Relaxed structures: Im-3m Li(110) on P63/mmc Ti2AlN(10-10)

14 cells of Li(110) on 3 of Ti2AlN(10-10), with [1-12] along [1-210]; the film is strained by +4.9% and −3.1% in the plane and −1.6% along its normal. The learned potential PET-MAD placed the film on the substrate, for up to three pairs of terminations. DFT then relaxed up to 6 Å on each side of the interface, with the rest of the substrate held and the rest of the film rigid, and the same atoms of each slab alone.

The interface (Al30Li70N30Ti60), relaxed in r2SCAN+rVV10:
190
Lattice="-8.9254 0 0 -2.9751 -13.6051 0 0 0 38.4" pbc="T T F"
Al -8.924 -3.404 7.384
Al -5.948 -3.404 7.384
Al -2.973 -3.404 7.384
Ti -7.435 -5.662 8.116
Ti -4.46 -5.662 8.116
Ti -1.485 -5.662 8.116
Ti -7.433 -1.148 8.119
Ti -4.458 -1.148 8.119
Ti -1.483 -1.148 8.119
N -8.924 -13.559 8.742
N -5.949 -13.559 8.742
N -2.974 -13.559 8.742
N -8.923 -6.854 8.743
N -5.948 -6.854 8.743
N -2.973 -6.854 8.743
Ti -10.412 -12.463 9.657
Ti -7.437 -12.463 9.657
Ti -4.462 -12.463 9.657
Ti -10.41 -7.946 9.657
Ti -7.434 -7.946 9.657
Ti -4.459 -7.946 9.657
Al -7.437 -3.401 9.764
Al -4.462 -3.401 9.764
Al -1.487 -3.401 9.764
Al -8.922 -10.203 10.542
Al -5.947 -10.203 10.542
Al -2.972 -10.203 10.542
Ti -8.925 -5.646 10.544
Ti -5.95 -5.646 10.544
Ti -2.975 -5.646 10.544
Ti -8.925 -1.158 10.544
Ti -5.95 -1.158 10.544
Ti -2.975 -1.158 10.544
N -10.412 -13.589 11.385
N -7.437 -13.589 11.385
N -4.462 -13.589 11.385
N -10.412 -6.82 11.385
N -7.437 -6.82 11.385
N -4.462 -6.82 11.385
Ti -8.925 -12.442 12.251
Ti -5.95 -12.442 12.251
Ti -2.974 -12.442 12.251
Ti -8.924 -7.965 12.25
Ti -5.949 -7.965 12.25
Ti -2.974 -7.965 12.25
Al -8.925 -3.401 12.251
Al -5.95 -3.401 12.251
Al -2.975 -3.401 12.251
Al -10.413 -10.204 13.093
Al -7.438 -10.204 13.093
Al -4.463 -10.204 13.093
Ti -7.438 -5.633 13.093
Ti -4.463 -5.633 13.093
Ti -1.488 -5.633 13.093
Ti -7.438 -1.17 13.093
Ti -4.463 -1.17 13.093
Ti -1.488 -1.17 13.093
N -8.925 -6.803 13.952
N -5.95 -6.803 13.952
N -2.975 -6.803 13.952
N -5.95 0 13.952
N -2.975 0 13.952
N 0 0 13.952
Ti -10.415 -12.443 14.823
Ti -7.439 -12.439 14.82
Ti -4.464 -12.443 14.823
Ti -10.415 -7.965 14.821
Ti -7.44 -7.966 14.819
Ti -4.464 -7.968 14.819
Al -7.443 -3.401 14.812
Al -4.464 -3.4 14.797
Al -1.487 -3.401 14.812
Ti -5.947 -5.632 15.649
Al -8.933 -10.202 15.661
Al -5.953 -10.204 15.658
Al -2.976 -10.205 15.667
Ti -8.929 -5.623 15.654
Ti -2.984 -5.631 15.651
Ti -8.928 -1.179 15.662
Ti -5.948 -1.169 15.653
Ti -2.982 -1.169 15.654
N -7.439 -6.778 16.52
N -4.465 -6.775 16.533
N -1.496 -6.776 16.524
N -7.44 -0.03 16.531
N -4.467 -0.026 16.534
N -1.492 -0.029 16.532
Al -5.951 -3.399 17.315
Al -2.98 -3.399 17.324
Ti -2.979 -12.455 17.381
Ti -8.931 -12.446 17.371
Ti -5.956 -12.447 17.37
Ti -8.933 -7.951 17.376
Ti -5.952 -7.96 17.368
Ti -2.982 -7.96 17.378
Al -8.926 -3.404 17.402
Al -7.449 -10.19 18.14
Al -10.419 -10.199 18.173
Al -4.475 -10.21 18.152
Ti -7.426 -5.659 18.223
Ti -1.513 -5.657 18.232
Ti -7.429 -1.146 18.247
Ti -4.47 -5.656 18.275
Ti -4.467 -1.141 18.274
Ti -1.505 -1.144 18.251
N -8.933 -6.673 19.166
N -5.961 -6.742 19.175
N -2.983 -6.737 19.183
N -8.931 -0.109 19.181
N -5.951 -0.067 19.189
N -2.983 -0.063 19.194
Ti -10.428 -12.494 19.849
Ti -4.458 -12.48 19.84
Ti -7.445 -12.431 19.796
Ti -4.47 -7.957 19.824
Ti -7.469 -7.916 19.823
Ti -10.396 -7.894 19.865
Li -6.024 -3.403 19.999
Li -2.987 -3.37 20.035
Al -9.014 -10.197 20.599
Al -6.037 -10.182 20.58
Al -3.034 -10.213 20.586
Li -8.916 -5.067 20.619
Li -8.916 -1.411 20.856
Li -5.977 -5.895 21.059
Li -3.003 -5.86 21.061
Li -5.911 -0.943 21.113
Li -3.002 -0.868 21.149
Li -7.747 -11.884 22.408
Li -7.884 -8.512 22.43
Li -10.936 -12.031 22.486
Li -4.811 -11.704 22.455
Li -1.915 -8.662 22.486
Li -4.795 -8.464 22.481
Li -4.673 -3.861 22.75
Li -1.706 -3.341 22.976
Li -7.499 -3.2 23.228
Li -9.336 -5.857 23.296
Li -0.621 -0.533 23.775
Li -3.363 -6.432 23.943
Li -3.699 -1.414 23.902
Li -6.488 -6.29 23.968
Li -6.401 -0.451 23.97
Li -9.29 -10.939 24.36
Li -3.378 -10.222 24.386
Li -6.406 -9.558 24.388
Li -6.261 -12.418 24.535
Li -9.417 -8.185 24.641
Li -7.886 -13.144 26.456
Li -10.861 -12.172 26.456
Li -4.91 -11.2 26.456
Li -7.886 -10.228 26.456
Li -10.861 -9.256 26.456
Li -4.91 -8.285 26.456
Li -7.886 -7.313 26.456
Li -1.935 -6.341 26.456
Li -4.91 -5.369 26.456
Li -7.886 -4.397 26.456
Li -1.935 -3.426 26.456
Li -4.91 -2.454 26.456
Li -7.886 -1.482 26.456
Li -1.935 -0.51 26.456
Li -3.418 -13.149 28.844
Li -6.394 -12.178 28.844
Li -9.369 -11.206 28.844
Li -3.418 -10.234 28.844
Li -6.394 -9.262 28.844
Li -9.369 -8.29 28.844
Li -3.418 -7.319 28.844
Li -6.394 -6.347 28.844
Li -9.369 -5.375 28.844
Li -3.418 -4.403 28.844
Li -6.394 -3.431 28.844
Li -9.369 -2.46 28.844
Li -3.418 -1.488 28.844
Li -6.394 -0.516 28.844
Li -7.886 -13.142 31.177
Li -10.861 -12.17 31.177
Li -4.911 -11.198 31.177
Li -7.886 -10.227 31.177
Li -10.861 -9.255 31.177
Li -4.911 -8.283 31.177
Li -7.886 -7.311 31.177
Li -1.936 -6.34 31.177
Li -4.911 -5.368 31.177
Li -7.886 -4.396 31.177
Li -1.936 -3.424 31.177
Li -4.911 -2.452 31.177
Li -7.886 -1.481 31.177
Li -1.936 -0.509 31.177

The strained slab of Im-3m Li(110) alone (Li70), relaxed in r2SCAN+rVV10:
70
Lattice="-8.9254 0 0 -2.9751 -13.6051 0 0 0 23.04" pbc="T T F"
Li -7.969 -13.159 6.802
Li -10.944 -12.187 6.802
Li -4.994 -11.216 6.802
Li -7.969 -10.244 6.802
Li -10.944 -9.272 6.802
Li -4.994 -8.3 6.802
Li -7.969 -7.328 6.802
Li -2.018 -6.357 6.802
Li -4.994 -5.385 6.802
Li -7.969 -4.413 6.802
Li -2.018 -3.441 6.802
Li -4.994 -2.469 6.802
Li -7.969 -1.498 6.802
Li -2.018 -0.526 6.802
Li -3.502 -13.164 9.134
Li -6.477 -12.192 9.134
Li -9.452 -11.22 9.134
Li -3.502 -10.249 9.134
Li -6.477 -9.277 9.134
Li -9.452 -8.305 9.134
Li -3.502 -7.333 9.134
Li -6.477 -6.362 9.134
Li -9.452 -5.39 9.134
Li -3.502 -4.418 9.134
Li -6.477 -3.446 9.134
Li -9.452 -2.474 9.134
Li -3.502 -1.503 9.134
Li -6.477 -0.531 9.134
Li -7.967 -13.162 11.517
Li -10.943 -12.19 11.517
Li -4.992 -11.219 11.517
Li -7.967 -10.247 11.517
Li -10.943 -9.275 11.517
Li -4.992 -8.303 11.517
Li -7.967 -7.331 11.517
Li -2.017 -6.36 11.517
Li -4.992 -5.388 11.517
Li -7.967 -4.416 11.517
Li -2.017 -3.444 11.517
Li -4.992 -2.473 11.517
Li -7.967 -1.501 11.517
Li -2.017 -0.529 11.517
Li -3.5 -13.168 13.904
Li -6.475 -12.196 13.904
Li -9.45 -11.224 13.904
Li -3.5 -10.253 13.904
Li -6.475 -9.281 13.904
Li -9.45 -8.309 13.904
Li -3.5 -7.337 13.904
Li -6.475 -6.365 13.904
Li -9.45 -5.394 13.904
Li -3.5 -4.422 13.904
Li -6.475 -3.45 13.904
Li -9.45 -2.478 13.904
Li -3.5 -1.506 13.904
Li -6.475 -0.535 13.904
Li -7.968 -13.161 16.237
Li -10.943 -12.189 16.237
Li -4.993 -11.217 16.237
Li -7.968 -10.245 16.237
Li -10.943 -9.274 16.237
Li -4.993 -8.302 16.237
Li -7.968 -7.33 16.237
Li -2.018 -6.358 16.237
Li -4.993 -5.386 16.237
Li -7.968 -4.415 16.237
Li -2.018 -3.443 16.237
Li -4.993 -2.471 16.237
Li -7.968 -1.499 16.237
Li -2.018 -0.527 16.237
